Relaxed crystal structures

Bi6TcO12 (P-1), relaxed in r2SCAN:
{"group": "P-1", "cell": {"a": 6.681, "b": 6.778, "c": 6.78, "alpha": 97.47, "beta": 101.94, "gamma": 101.31}, "sites": [["Bi", "2i", 0.1565, 0.588, 0.3006], ["Bi", "2i", 0.2843, 0.1391, 0.5817], ["Bi", "2i", 0.4199, 0.7048, 0.8551], ["Tc", "1a", 0, 0, 0], ["O", "2i", 0.0054, 0.7322, 0.9298], ["O", "2i", 0.0717, 0.9693, 0.2926], ["O", "2i", 0.1634, 0.4017, 0.5335], ["O", "2i", 0.299, 0.0741, 0.9912], ["O", "2i", 0.4279, 0.5455, 0.1792], ["O", "2i", 0.4356, 0.7911, 0.5538]]}

Cr6TeO12 (R-3), relaxed in r2SCAN:
{"group": "R-3", "cell": {"a": 10.244, "c": 7.368}, "sites": [["Cr", "18f", 0.0914, 0.3382, 0.0216], ["Te", "3a", 0, 0, 0], ["O", "18f", 0.6286, 0.9109, 0.1209], ["O", "18f", 0.1944, 0.0486, 0.1426]]}

Cr6WO12 (R-3), relaxed in r2SCAN:
{"group": "R-3", "cell": {"a": 10.073, "c": 7.33}, "sites": [["Cr", "18f", 0.0969, 0.3415, 0.0205], ["W", "3a", 0, 0, 0], ["O", "18f", 0.6258, 0.912, 0.1193], ["O", "18f", 0.1754, 0.0395, 0.1456]]}

Bi6RhO12 (R-3), relaxed in r2SCAN:
{"group": "R-3", "cell": {"a": 10.232, "c": 9.339}, "sites": [["Bi", "18f", 0.0499, 0.2458, 0.6591], ["Rh", "3a", 0, 0, 0], ["O", "18f", 0.0404, 0.2053, 0.389], ["O", "18f", 0.0472, 0.1792, 0.8862]]}
